Relaxed structures from a DFT study of these cases:
- an N dangling bond (backed by two Si) with added H near the interface of SiO2 on Si3N4
- an N dangling bond (backed by two Si) near the interface of SiO2 on Si3N4

They can include metastable forms and reference structures, such as a clean host or a free molecule. Learned potentials proposed many of the starting structures, and made any amorphous part.

A periodic cell (H10N81O75Si97, charge +1), relaxed in r2SCAN:
263
Lattice="11.3 0 0 0 11.3 0 0.0291 0.0511 25.4063" pbc="T T T"
O 6.299 10.155 0.128
Si 6.87 8.635 0.225
N 1.791 6.479 0.328
Si 3.207 9.744 0.29
O 10.504 10.6 0.315
O 8.99 5.905 0.371
N 10.716 7.877 0.422
Si 9.63 2.263 0.672
O 4.987 5.944 0.789
N 4.183 8.379 0.798
O 11.077 2.961 0.939
N 1.67 9.277 0.865
Si 1.148 2.029 1.05
Si 6.114 4.816 1.071
N 3.769 11.16 1.079
N 8.296 3.104 1.274
Si 3.473 3.84 1.313
Si 5.503 10.926 1.267
Si 10.008 6.627 1.396
N 6.258 1.052 1.608
O 2.549 2.554 1.674
N 5.082 3.528 1.722
N 9.26 0.88 1.827
N 6.628 7.981 1.823
Si 1.525 6.142 1.945
Si 10.617 11.135 1.873
N 11.203 5.521 1.995
Si 7.769 1.603 2.06
N 0.669 0.897 2.219
N 2.718 4.979 2.33
Si 5.025 8.429 2.349
N 7.101 5.292 2.428
Si 1.298 9.203 2.559
Si 5.514 2.171 2.715
Si 8.03 3.899 2.779
N 5.198 10.065 2.791
Si 7.396 6.934 2.929
N 9.147 7.108 2.905
H 10.266 9.061 2.928
N 10.977 9.781 2.852
Si 3.751 11.032 2.871
N 1.475 7.554 3.066
N 7.074 2.557 3.404
Si 10.976 4.627 3.441
H 3.621 6.891 3.436
N 2.377 10.195 3.502
N 4.301 1.278 3.629
N 0.876 3.443 3.745
N 9.481 3.866 3.724
N 4.402 7.488 3.665
Si 0.7 1.712 3.825
Si 2.383 4.257 3.838
H 9.691 1.776 4.022
N 10.461 1.299 4.461
Si 9.656 6.727 4.54
N 11.159 6.004 4.644
N 6.824 7.348 4.591
N 2.419 5.684 4.731
Si 1.336 6.927 4.704
N 1.95 1.158 4.908
N 3.433 3.535 4.993
Si 3.524 1.868 5.101
Si 5.229 7.188 5.127
Si 1.884 10.732 5.08
H 7.389 2.449 5.205
N 8.453 5.549 5.164
Si 9.029 3.987 5.438
N 0.327 10.402 5.671
Si 10.278 0.307 5.779
Si 7.786 6.842 5.949
N 9.255 7.784 5.853
N 8.037 2.704 5.962
Si 3.282 4.982 5.966
N 4.868 5.66 6.009
N 1.85 7.701 6.215
N 3.076 10.159 6.22
H 10.898 4.921 6.328
N 8.914 10.682 6.277
H 5.554 10.637 6.42
N 10.199 4.246 6.623
N 5.026 8.228 6.552
N 4.192 1.541 6.681
Si 3.322 8.55 6.776
Si 9.289 9.087 6.899
Si 4.291 11.139 6.966
N 10.742 0.848 7.311
N 2.233 5.163 7.356
N 6.997 6.548 7.423
Si 0.359 10.634 7.376
Si 5.778 5.271 7.465
Si 7.472 2.481 7.561
N 6.066 3.558 7.681
Si 1.801 6.781 7.733
N 7.681 9.16 7.746
Si 7.979 10.898 7.756
N 6.794 0.865 7.918
Si 6.337 8.117 7.896
N 10.756 9.284 7.953
Si 4.671 2.557 8.109
N 1.636 0.193 8.15
Si 10.255 3.787 8.237
N 0.585 3.152 8.28
N 3.156 7.712 8.337
Si 0.536 1.485 8.415
N 8.932 2.705 8.506
Si 1.957 4.062 8.64
N 4.691 5.596 8.669
N 4.225 10.829 8.688
N 3.253 3.072 8.889
N 0.581 6.947 8.941
Si 5.668 0.361 9.243
N 8.879 11.164 9.194
Si 0.232 8.6 9.302
Si 2.61 10.962 9.436
Si 4.306 6.992 9.466
N 5.622 8.124 9.49
Si 9.41 1.46 9.605
N 10.216 4.862 9.573
N 5.097 1.849 9.709
N 1.725 9.511 9.851
N 11.097 1.257 9.975
H 9.352 4.863 10.097
N 1.71 4.831 10.168
Si 0.242 5.729 10.213
N 6.473 10.636 10.297
Si 3.573 2.288 10.432
N 2.424 0.977 10.67
Si 8.056 11.173 10.692
N 10.92 8.683 10.896
Si 5.872 9.135 10.867
N 8.443 1.574 10.996
N 3.876 6.477 11.045
H 8.803 7.064 11.037
Si 0.655 0.852 11.387
Si 2.938 4.997 11.358
Si 1.198 9.193 11.469
N 3.669 3.456 11.726
N 11.165 6.251 11.84
Si 9.973 7.546 11.782
O 7.053 8.736 11.939
N 4.469 9.173 11.922
N 8.715 10.746 12.239
Si 3.788 7.627 12.34
N 0.975 10.66 12.271
N 2.051 7.982 12.386
Si 9.091 1.162 12.509
N 10.795 1.583 12.604
O 2.232 5.392 12.78
O 5.611 4.737 12.936
Si 1.156 6.592 12.942
Si 7.447 9.932 13.021
N 6.1 11.061 13.038
Si 4.541 3.531 13.27
N 9.625 8.164 13.335
Si 4.62 10.25 13.331
H 10.205 8.97 13.548
O 3.276 11.144 13.526
O 5.425 2.237 13.6
O 8.058 1.624 13.696
N 4.67 7.047 13.763
Si 1.72 10.741 13.809
Si 6.027 5.952 13.923
O 7.472 6.748 13.894
Si 6.52 1.139 13.976
Si 0.13 1.879 14.146
O 1.229 3.054 14.174
O 0.845 6.871 14.515
Si 8.423 7.936 14.539
O 0.906 0.538 14.632
O 3.619 3.743 14.628
O 1.563 9.4 14.66
N 7.577 9.437 14.665
N 4.852 9.544 14.908
O 10.279 2.201 15.208
O 6.213 5.153 15.331
Si 4.529 7.914 15.26
Si 2.262 3.277 15.423
O 6.395 0.523 15.486
Si 1.545 8.005 15.467
Si 6.291 10.183 15.654
O 3.062 7.604 15.846
O 9.132 7.761 15.975
O 2.437 1.854 16.237
O 5.659 7.4 16.33
O 1.53 4.346 16.451
Si 6.347 5.965 16.723
Si 10.249 1.993 16.809
O 10.515 5.78 16.822
O 0.816 8.237 16.876
O 8.752 1.548 17.147
Si 9.319 6.778 17.245
O 0.091 0.953 17.26
O 7.84 6.09 17.342
O 6.158 9.947 17.259
Si 1.697 0.887 17.372
Si 0.221 4.657 17.409
O 1.978 10.565 17.473
O 10.591 3.356 17.572
O 5.47 5.139 17.756
Si 1.219 9.251 18.096
O 4.682 2.791 18.363
Si 7.975 1.788 18.535
O 7.278 3.252 18.576
Si 5.834 10.768 18.628
O 6.838 0.699 18.704
O 2.261 1.572 18.732
Si 5.801 3.907 18.735
O 9.687 7.498 18.664
O 11.094 9.707 18.726
O 4.377 0.159 18.759
O 0.612 5.112 18.896
Si 3.829 1.643 19.128
O 2.093 8.393 19.187
Si 9.986 8.844 19.54
O 9.058 1.5 19.693
O 8.564 9.572 19.765
O 6.033 9.838 19.945
O 5.735 4.604 20.186
O 3.839 6.556 20.204
Si 0.743 4.975 20.5
Si 2.509 7.466 20.474
O 3.932 2.113 20.67
O 1.839 3.806 20.726
O 1.32 6.441 20.941
Si 7.379 9.843 20.854
O 10.616 8.749 21.047
Si 4.837 5.605 21.082
Si 8.971 0.997 21.228
O 10.653 4.551 21.285
Si 3.137 3.24 21.508
O 7.673 11.327 21.489
O 10.247 0.075 21.595
O 2.89 8.46 21.71
O 8.951 2.414 22.021
O 3.986 4.545 21.977
O 5.796 6.53 21.977
O 7.285 8.712 22.013
Si 10.844 9.97 22.12
Si 10.037 3.552 22.447
O 1.122 10.277 22.356
O 2.661 2.452 22.814
Si 6.816 7.402 22.864
Si 2.19 9.215 22.944
O 11.274 2.67 22.986
O 8.098 6.49 23.278
O 10.13 9.473 23.484
Si 1.396 2.928 23.664
O 9.332 4.322 23.699
O 1.438 4.612 23.74
O 1.272 8.155 23.775
O 3.669 6.553 23.988
O 3.219 9.837 24.049
Si 8.329 5.363 24.429
N 6.111 7.79 24.384
Si 2.531 5.506 24.555
H 9.541 1.813 24.714
O 1.49 1.876 24.901
O 6.911 4.775 25.014
Si 4.696 7.177 25.114
Si 9.959 9.281 25.07
O 3.353 4.247 25.173
Si 1.07 7.998 25.363
O 8.443 8.897 25.352

A periodic cell (H10N81O75Si97, charge -2, net moment 1 μB), relaxed in r2SCAN:
263
Lattice="11.3 0 0 0 11.3 0 0.0291 0.0511 25.4063" pbc="T T T"
O 6.319 10.154 0.124
Si 6.882 8.632 0.238
N 1.81 6.48 0.334
Si 3.228 9.741 0.301
O 10.509 10.597 0.311
O 9.009 5.921 0.359
N 10.731 7.869 0.413
Si 9.645 2.263 0.683
O 5.005 5.935 0.782
N 4.202 8.378 0.805
O 11.104 2.953 0.908
N 1.686 9.28 0.859
Si 1.168 2.017 1.048
Si 6.138 4.814 1.086
N 3.795 11.159 1.069
N 8.323 3.118 1.281
Si 3.491 3.835 1.315
Si 5.527 10.928 1.271
Si 10.025 6.624 1.413
N 6.285 1.059 1.595
O 2.58 2.533 1.641
N 5.103 3.525 1.711
N 9.273 0.878 1.812
N 6.648 7.975 1.818
Si 10.632 11.136 1.882
N 11.221 5.508 1.983
Si 1.542 6.139 1.961
Si 7.79 1.616 2.068
N 0.689 0.888 2.203
N 2.724 4.961 2.32
N 7.129 5.298 2.42
Si 5.051 8.427 2.376
Si 1.323 9.199 2.569
Si 5.533 2.17 2.719
Si 8.059 3.911 2.805
N 10.997 9.773 2.835
N 5.228 10.072 2.782
N 9.173 7.119 2.891
Si 3.774 11.035 2.878
Si 7.415 6.941 2.961
H 10.284 9.063 2.966
N 1.493 7.549 3.058
N 7.09 2.563 3.398
Si 11.003 4.62 3.449
H 3.653 6.897 3.475
N 2.402 10.195 3.488
N 4.325 1.278 3.613
N 0.902 3.427 3.721
N 9.518 3.845 3.723
N 4.436 7.499 3.681
Si 0.731 1.696 3.837
Si 2.407 4.25 3.853
H 9.753 1.881 4.133
N 10.489 1.266 4.444
Si 9.682 6.719 4.54
N 11.19 5.997 4.619
N 6.859 7.394 4.574
N 2.456 5.683 4.712
Si 1.374 6.926 4.728
N 1.991 1.143 4.884
N 3.456 3.531 4.981
Si 3.554 1.871 5.113
N 8.461 5.548 5.095
Si 1.926 10.715 5.1
H 7.46 2.436 5.22
Si 5.273 7.2 5.168
Si 9.059 4.016 5.461
N 0.361 10.409 5.662
Si 10.317 0.308 5.802
N 9.299 7.769 5.845
N 8.137 2.673 5.95
Si 7.81 6.836 5.93
Si 3.362 5.012 5.957
N 4.934 5.649 5.961
N 1.867 7.715 6.195
N 3.124 10.141 6.196
H 5.609 10.695 6.273
N 8.961 10.665 6.281
H 10.88 5.004 6.393
N 5.097 8.274 6.551
N 4.23 1.533 6.656
N 10.201 4.3 6.652
Si 3.387 8.527 6.808
Si 9.331 9.068 6.909
Si 4.363 11.124 6.905
N 10.782 0.842 7.329
N 2.285 5.176 7.336
N 7.045 6.547 7.4
Si 0.4 10.631 7.38
Si 7.514 2.47 7.549
Si 5.789 5.274 7.493
N 6.122 3.525 7.576
Si 1.855 6.803 7.739
N 7.735 9.146 7.756
Si 8.037 10.881 7.772
N 6.851 0.84 7.889
Si 6.358 8.11 7.874
N 10.803 9.273 7.942
N 1.675 0.186 8.14
Si 4.735 2.585 8.079
N 0.634 3.139 8.238
Si 10.299 3.757 8.241
N 3.17 7.719 8.324
Si 0.577 1.475 8.459
N 8.975 2.681 8.507
Si 2.003 4.056 8.605
N 4.297 10.798 8.613
N 3.295 3.06 8.849
N 4.864 5.511 8.799
N 0.596 6.949 8.932
Si 5.7 0.359 9.197
N 8.925 11.155 9.22
Si 0.285 8.608 9.307
Si 4.348 6.93 9.401
Si 2.676 10.937 9.409
N 5.636 8.127 9.469
Si 9.455 1.462 9.647
N 10.253 4.831 9.575
N 5.174 1.864 9.66
N 1.726 9.538 9.874
N 11.14 1.307 10.025
N 1.733 4.828 10.132
H 9.374 4.864 10.07
Si 0.27 5.728 10.182
N 6.472 10.639 10.294
Si 3.637 2.26 10.381
N 2.607 0.899 10.602
Si 8.051 11.177 10.684
Si 5.843 9.136 10.832
N 10.906 8.711 10.882
N 8.399 1.576 10.985
N 3.85 6.52 11.023
H 8.802 7.068 11.009
Si 2.964 5.025 11.306
Si 0.767 1.084 11.498
Si 1.161 9.286 11.472
N 3.678 3.466 11.684
Si 9.981 7.556 11.739
N 11.168 6.259 11.812
N 4.433 9.198 11.906
O 6.989 8.736 11.957
Si 3.729 7.657 12.287
N 0.923 10.741 12.283
N 8.636 10.768 12.268
N 2.012 8.05 12.422
Si 8.977 1.194 12.536
N 10.595 1.636 12.688
O 2.237 5.425 12.74
Si 1.152 6.619 12.904
O 5.589 4.717 12.96
Si 7.366 9.953 13.005
N 6.017 11.073 13.057
Si 4.468 3.541 13.242
N 9.603 8.167 13.304
Si 4.54 10.255 13.315
H 10.131 9.021 13.471
O 3.213 11.141 13.596
O 7.916 1.671 13.707
O 5.287 2.229 13.665
N 4.637 7.058 13.746
Si 1.627 10.802 13.811
Si 5.983 5.964 13.903
O 7.443 6.743 13.896
Si 6.409 1.149 13.991
Si 0.032 1.937 14.137
O 1.11 3.143 14.225
O 0.808 6.87 14.495
Si 8.396 7.95 14.492
O 3.541 3.792 14.615
O 0.847 0.616 14.664
N 7.53 9.438 14.655
O 1.42 9.467 14.7
N 4.803 9.547 14.909
Si 4.474 7.919 15.227
O 10.239 2.276 15.282
O 6.172 5.184 15.335
Si 2.195 3.321 15.409
Si 1.479 8.036 15.42
O 6.326 0.52 15.51
Si 6.243 10.177 15.631
O 2.998 7.645 15.809
O 9.099 7.765 15.946
O 2.404 1.902 16.247
O 5.566 7.414 16.355
O 1.496 4.372 16.501
Si 6.29 5.997 16.714
O 10.44 5.762 16.84
Si 10.236 2.016 16.851
O 0.785 8.222 16.876
O 8.744 1.542 17.192
Si 9.266 6.8 17.222
Si 1.676 0.902 17.346
O 0.067 0.964 17.308
O 6.152 9.945 17.258
Si 0.179 4.672 17.431
O 7.778 6.14 17.358
O 1.96 10.575 17.461
O 10.579 3.357 17.671
O 5.446 5.142 17.761
Si 1.205 9.251 18.066
O 4.682 2.784 18.358
Si 7.958 1.788 18.562
O 7.267 3.256 18.601
O 9.649 7.525 18.646
Si 5.828 10.762 18.619
O 6.821 0.702 18.74
O 2.255 1.559 18.724
Si 5.788 3.912 18.729
O 11.09 9.716 18.723
O 4.371 0.151 18.768
O 0.572 5.177 18.91
Si 3.818 1.638 19.113
O 2.078 8.404 19.183
Si 9.976 8.857 19.526
O 9.036 1.507 19.729
O 8.564 9.602 19.77
O 6.03 9.838 19.949
O 5.721 4.608 20.184
O 3.832 6.571 20.196
Si 0.73 4.998 20.502
Si 2.502 7.484 20.467
O 3.918 2.124 20.655
O 1.827 3.822 20.702
Si 7.374 9.846 20.858
O 1.323 6.455 20.959
O 10.606 8.749 21.036
Si 4.828 5.618 21.076
Si 8.966 0.993 21.256
O 10.648 4.56 21.295
Si 3.12 3.253 21.489
O 7.666 11.323 21.517
O 10.244 0.069 21.608
O 2.896 8.472 21.704
O 3.969 4.557 21.961
O 5.792 6.537 21.968
O 7.287 8.703 22.004
O 8.957 2.41 22.051
Si 10.846 9.958 22.124
O 1.126 10.266 22.35
Si 10.044 3.555 22.463
O 2.656 2.46 22.793
Si 6.815 7.399 22.872
O 11.29 2.679 22.98
Si 2.199 9.212 22.953
O 8.095 6.477 23.264
O 10.143 9.46 23.485
Si 1.409 2.934 23.675
O 9.344 4.333 23.702
O 1.453 4.617 23.741
O 1.286 8.148 23.776
O 3.684 6.552 23.991
O 3.232 9.836 24.047
Si 8.338 5.369 24.441
N 6.118 7.792 24.383
Si 2.547 5.508 24.572
H 9.542 1.829 24.717
O 1.508 1.865 24.888
O 6.923 4.774 25.011
Si 4.708 7.177 25.129
Si 9.973 9.272 25.081
O 3.369 4.241 25.167
O 8.451 8.887 25.321
Si 1.088 7.998 25.374

A periodic cell (H10N81O75Si97, net moment 1 μB), relaxed in HSE06:
263
Lattice="11.3 0 0 0 11.3 0 0.0291 0.0511 25.4063" pbc="T T T"
O 6.301 10.151 0.142
Si 6.866 8.631 0.242
Si 3.215 9.734 0.308
O 10.493 10.593 0.329
O 9.01 5.903 0.361
N 1.79 6.477 0.35
N 10.717 7.875 0.437
Si 9.629 2.26 0.701
O 4.998 5.926 0.791
N 4.192 8.373 0.811
N 1.676 9.273 0.878
O 11.079 2.956 0.952
Si 1.15 2.034 1.067
Si 6.13 4.803 1.084
N 3.777 11.15 1.09
N 8.297 3.103 1.301
Si 3.48 3.84 1.33
Si 5.508 10.917 1.286
Si 10.008 6.621 1.411
N 6.267 1.043 1.627
O 2.555 2.552 1.683
N 5.089 3.52 1.728
N 9.262 0.88 1.833
N 6.627 7.97 1.828
Si 10.619 11.136 1.886
N 11.201 5.515 2.009
Si 1.521 6.14 1.971
Si 7.773 1.604 2.084
N 0.675 0.891 2.219
N 2.713 4.971 2.338
N 7.111 5.29 2.432
Si 5.032 8.424 2.371
Si 1.302 9.201 2.574
Si 5.516 2.163 2.727
Si 8.032 3.901 2.811
N 5.202 10.061 2.801
N 9.148 7.115 2.897
H 10.271 9.062 2.941
N 10.982 9.779 2.854
Si 3.754 11.026 2.886
Si 7.394 6.931 2.953
N 1.47 7.551 3.077
N 7.072 2.553 3.419
Si 10.975 4.623 3.461
H 3.625 6.887 3.459
N 2.38 10.19 3.512
N 4.305 1.271 3.636
N 0.87 3.428 3.741
N 9.487 3.851 3.746
N 4.401 7.492 3.68
Si 0.705 1.698 3.832
Si 2.374 4.241 3.845
H 9.726 1.879 4.106
N 10.462 1.283 4.452
Si 9.651 6.722 4.533
N 11.156 6.001 4.645
N 6.822 7.387 4.58
N 2.41 5.67 4.725
Si 1.339 6.921 4.719
N 1.957 1.145 4.904
N 3.422 3.525 4.992
Si 3.522 1.863 5.109
N 8.431 5.56 5.109
Si 5.238 7.207 5.147
Si 1.889 10.721 5.098
H 7.404 2.469 5.213
Si 9.023 4.027 5.463
N 0.323 10.411 5.674
Si 10.28 0.306 5.782
N 9.26 7.779 5.846
Si 7.781 6.851 5.922
N 8.047 2.725 5.971
Si 3.303 4.989 5.953
N 4.879 5.647 5.979
N 1.856 7.698 6.206
N 3.071 10.149 6.233
N 8.916 10.68 6.274
H 10.838 5.008 6.375
H 5.55 10.666 6.426
N 5.049 8.26 6.55
N 4.184 1.542 6.687
N 10.163 4.311 6.662
Si 3.346 8.53 6.789
Si 9.287 9.084 6.894
Si 4.279 11.137 6.971
N 10.729 0.848 7.319
N 2.267 5.17 7.358
Si 5.788 5.27 7.41
N 7.001 6.545 7.398
Si 0.35 10.636 7.381
Si 7.47 2.493 7.566
N 6.067 3.561 7.687
Si 1.82 6.794 7.736
N 7.679 9.156 7.728
Si 7.971 10.893 7.744
Si 6.316 8.122 7.846
N 6.793 0.872 7.919
N 10.753 9.281 7.95
N 1.631 0.205 8.137
Si 4.678 2.557 8.105
Si 10.255 3.792 8.25
N 0.588 3.156 8.27
N 3.141 7.72 8.331
Si 0.535 1.492 8.409
N 8.932 2.709 8.509
Si 1.961 4.065 8.626
N 4.707 5.592 8.666
N 4.212 10.837 8.695
N 3.257 3.076 8.883
N 0.578 6.947 8.937
Si 5.659 0.364 9.234
N 8.874 11.154 9.181
Si 0.235 8.6 9.298
Si 4.283 7.032 9.434
Si 2.591 10.966 9.428
N 5.625 8.126 9.463
Si 9.413 1.447 9.577
N 10.228 4.851 9.596
N 5.09 1.848 9.71
N 1.687 9.546 9.859
N 11.091 1.256 9.966
H 9.377 4.837 10.137
N 1.72 4.837 10.155
Si 0.254 5.736 10.202
N 6.468 10.639 10.289
Si 3.563 2.29 10.417
N 2.408 0.985 10.665
Si 8.053 11.172 10.672
Si 5.881 9.128 10.839
N 10.91 8.672 10.893
N 8.445 1.566 10.973
N 3.893 6.48 11.02
H 8.809 7.025 11.046
Si 2.952 5.011 11.332
Si 0.655 0.847 11.367
Si 1.181 9.202 11.458
N 3.666 3.461 11.713
N 11.182 6.245 11.84
Si 9.983 7.527 11.772
O 7.065 8.736 11.913
N 4.488 9.158 11.907
N 8.714 10.749 12.224
Si 3.783 7.622 12.31
N 0.956 10.665 12.27
N 2.056 8.004 12.383
Si 9.089 1.162 12.483
N 10.794 1.581 12.59
O 2.259 5.416 12.762
O 5.604 4.725 12.94
Si 1.174 6.607 12.924
Si 7.451 9.928 12.994
N 6.101 11.051 13.023
Si 4.527 3.522 13.252
N 9.619 8.155 13.322
Si 4.627 10.23 13.305
H 10.188 8.969 13.524
O 3.279 11.11 13.503
O 5.41 2.228 13.588
O 8.046 1.633 13.66
N 4.67 7.044 13.748
Si 1.719 10.738 13.786
Si 6.516 1.137 13.944
Si 6.019 5.949 13.912
O 7.464 6.742 13.888
Si 0.123 1.871 14.129
O 1.176 3.084 14.205
O 0.86 6.878 14.503
Si 8.417 7.932 14.518
O 0.95 0.564 14.611
O 3.597 3.721 14.611
N 7.579 9.434 14.643
O 1.534 9.418 14.667
N 4.862 9.539 14.889
O 10.253 2.126 15.191
Si 4.533 7.912 15.237
O 6.21 5.155 15.322
Si 2.244 3.287 15.421
Si 1.549 8.016 15.45
O 6.405 0.523 15.457
Si 6.296 10.186 15.621
O 3.066 7.623 15.825
O 9.114 7.755 15.961
O 2.421 1.876 16.252
O 5.647 7.394 16.323
O 1.539 4.369 16.455
Si 6.342 5.964 16.71
Si 10.246 1.977 16.791
O 10.512 5.797 16.833
O 0.837 8.238 16.873
O 8.758 1.543 17.166
Si 9.305 6.787 17.237
O 6.162 9.964 17.233
O 0.092 0.959 17.275
O 7.831 6.093 17.336
Si 1.697 0.894 17.377
Si 0.217 4.662 17.393
O 10.585 3.364 17.505
O 1.974 10.573 17.487
O 5.48 5.124 17.744
Si 1.226 9.247 18.095
O 4.691 2.793 18.389
Si 7.981 1.785 18.549
O 7.283 3.246 18.593
Si 5.845 10.767 18.611
O 6.847 0.695 18.706
O 2.274 1.565 18.737
Si 5.811 3.91 18.739
O 9.663 7.507 18.658
O 11.1 9.687 18.73
O 4.392 0.162 18.759
O 0.592 5.074 18.894
Si 3.837 1.638 19.138
O 2.102 8.396 19.189
Si 9.983 8.84 19.544
O 9.055 1.497 19.712
O 8.567 9.572 19.775
O 6.043 9.833 19.925
O 5.75 4.628 20.177
O 3.84 6.563 20.214
Si 0.74 4.962 20.494
Si 2.506 7.467 20.475
O 3.925 2.1 20.682
O 1.845 3.805 20.727
O 1.314 6.434 20.911
Si 7.374 9.838 20.853
Si 4.843 5.611 21.082
O 10.607 8.744 21.052
Si 8.971 0.986 21.243
O 10.656 4.54 21.283
Si 3.137 3.238 21.513
O 7.669 11.32 21.492
O 10.239 0.058 21.61
O 2.869 8.451 21.721
O 8.965 2.402 22.034
O 3.999 4.536 21.959
O 5.793 6.532 21.983
O 7.267 8.707 22.008
Si 10.838 9.955 22.137
O 1.115 10.26 22.368
Si 10.041 3.55 22.455
O 2.66 2.463 22.822
Si 6.809 7.403 22.876
O 11.284 2.688 22.999
Si 2.183 9.204 22.965
O 8.087 6.487 23.281
O 10.131 9.463 23.5
Si 1.405 2.945 23.683
O 9.323 4.33 23.683
O 1.451 4.623 23.751
O 1.27 8.148 23.797
O 3.671 6.548 24.014
O 3.213 9.828 24.062
Si 8.331 5.364 24.435
N 6.109 7.79 24.392
Si 2.535 5.508 24.587
H 9.537 1.832 24.734
O 1.495 1.896 24.915
O 6.923 4.766 25.023
Si 4.704 7.169 25.136
Si 9.956 9.273 25.09
O 3.349 4.242 25.189
Si 1.071 7.996 25.387
O 8.438 8.89 25.353
